Relaxed crystal structures

Nb2VO4 (Pnnm), relaxed in r2SCAN+U:
{"group": "Pnnm", "cell": {"a": 5.046, "b": 10.945, "c": 2.923}, "sites": [["V", "2a", 0, 0, 0], ["Nb", "4g", 0.3535, 0.2433, 0], ["O", "4g", 0.7001, 0.1364, 0], ["O", "4g", 0.6691, 0.3749, 0]]}

Nb3V2O6 (R3), relaxed in r2SCAN+U:
{"group": "R3", "cell": {"a": 10.901, "c": 7.531}, "sites": [["Nb", "9b", 0.1646, 0.049, 0.157], ["Nb", "9b", 0.8325, 0.9592, 0.8557], ["V", "3a", 0, 0, 0.5035], ["V", "9b", 0.2235, 0.926, 0.4937], ["O", "9b", 0.2326, 0.9291, -0.0084], ["O", "9b", 0.7807, 0.0888, 0.0037], ["O", "9b", 0.1182, 0.1695, 0.3293], ["O", "9b", 0.8695, 0.8269, 0.6808]]}

Nb6V3O11 (P-3m1), relaxed in r2SCAN+U:
{"group": "P-3m1", "cell": {"a": 6.012, "c": 7.328}, "sites": [["Nb", "6i", 0.1516, 0.8484, 0.1575], ["V", "3f", 0.5, 0, 0.5], ["O", "3e", 0.5, 0, 0], ["O", "6i", 0.8354, 0.1646, 0.327], ["O", "2d", "1/3", "2/3", 0.3335]]}

Nb6V3O11 (P-3m1), relaxed in r2SCAN+U:
{"group": "P-3m1", "cell": {"a": 6.223, "c": 7.372}, "sites": [["Nb", "6i", 0.1519, 0.8481, 0.1578], ["V", "1b", 0, 0, 0.5], ["V", "2d", "2/3", "1/3", 0.2018], ["O", "3e", 0.5, 0, 0], ["O", "6i", 0.8419, 0.1581, 0.3231], ["O", "2d", "1/3", "2/3", 0.2721]]}

Ta6V3O11 (P-3m1), relaxed in r2SCAN+U:
{"group": "P-3m1", "cell": {"a": 6.013, "c": 7.335}, "sites": [["Ta", "6i", 0.1507, 0.8493, 0.156], ["V", "3f", 0.5, 0, 0.5], ["O", "3e", 0.5, 0, 0], ["O", "6i", 0.8354, 0.1646, 0.3265], ["O", "2d", "1/3", "2/3", 0.3295]]}

Nb6V4O11 (P-3m1), relaxed in r2SCAN+U:
{"group": "P-3m1", "cell": {"a": 6.063, "c": 7.476}, "sites": [["Nb", "6i", 0.1519, 0.8481, 0.148], ["V", "3f", 0.5, 0, 0.5], ["V", "1b", 0, 0, 0.5], ["O", "3e", 0.5, 0, 0], ["O", "6i", 0.8377, 0.1623, 0.3361], ["O", "2d", "1/3", "2/3", 0.3286]]}

Nb6V3O11 (P-3m1), relaxed in r2SCAN:
{"group": "P-3m1", "cell": {"a": 6, "c": 7.291}, "sites": [["Nb", "6i", 0.1518, 0.8482, 0.1585], ["V", "3f", 0.5, 0, 0.5], ["O", "3e", 0.5, 0, 0], ["O", "6i", 0.8344, 0.1656, 0.3296], ["O", "2d", "1/3", "2/3", 0.3358]]}

Nb6V3O11 (P1), relaxed in r2SCAN+U:
{"group": "P1", "cell": {"a": 6.068, "b": 6.782, "c": 6.756, "alpha": 84.98, "beta": 76.64, "gamma": 116.35}, "sites": [["Nb", "1a", 0.345, 0.23, 0], ["Nb", "1a", 0.6621, 0.783, -0.011], ["Nb", "1a", 0.8777, 0.9322, 0.2969], ["Nb", "1a", 0.1377, 0.0865, 0.675], ["Nb", "1a", 0.8822, 0.2341, -0.0101], ["Nb", "1a", 0.1132, 0.779, -0.0041], ["V", "1a", 0.1288, 0.4419, 0.3311], ["V", "1a", 0.868, 0.579, 0.6352], ["V", "1a", 0.3937, 0.6105, 0.6369], ["O", "1a", 0.2261, 0.1767, 0.3249], ["O", "1a", 0.7661, 0.8417, 0.6538], ["O", "1a", 0.4838, 0.3409, 0.6762], ["O", "1a", 0.5094, 0.6887, 0.3086], ["O", "1a", 0.2537, 0.5065, -0.0142], ["O", "1a", 0.7596, 0.5185, -0.029], ["O", "1a", 0.5047, 0.0101, -0.0147], ["O", "1a", 0.7892, 0.188, 0.2975], ["O", "1a", 0.2261, 0.8257, 0.6719], ["O", "1a", -0.0001, 0.6824, 0.313], ["O", "1a", 0.0228, 0.3505, 0.6561]]}

Nb6V3O11 (P-3m1), relaxed in r2SCAN+U:
{"group": "P-3m1", "cell": {"a": 6.085, "c": 7.405}, "sites": [["Nb", "6i", 0.1531, 0.8469, 0.3499], ["V", "1a", 0, 0, 0], ["V", "2d", "1/3", "2/3", 0.9247], ["O", "2d", "1/3", "2/3", 0.1835], ["O", "3f", 0.5, 0, 0.5], ["O", "6i", 0.1621, 0.8379, 0.8322]]}
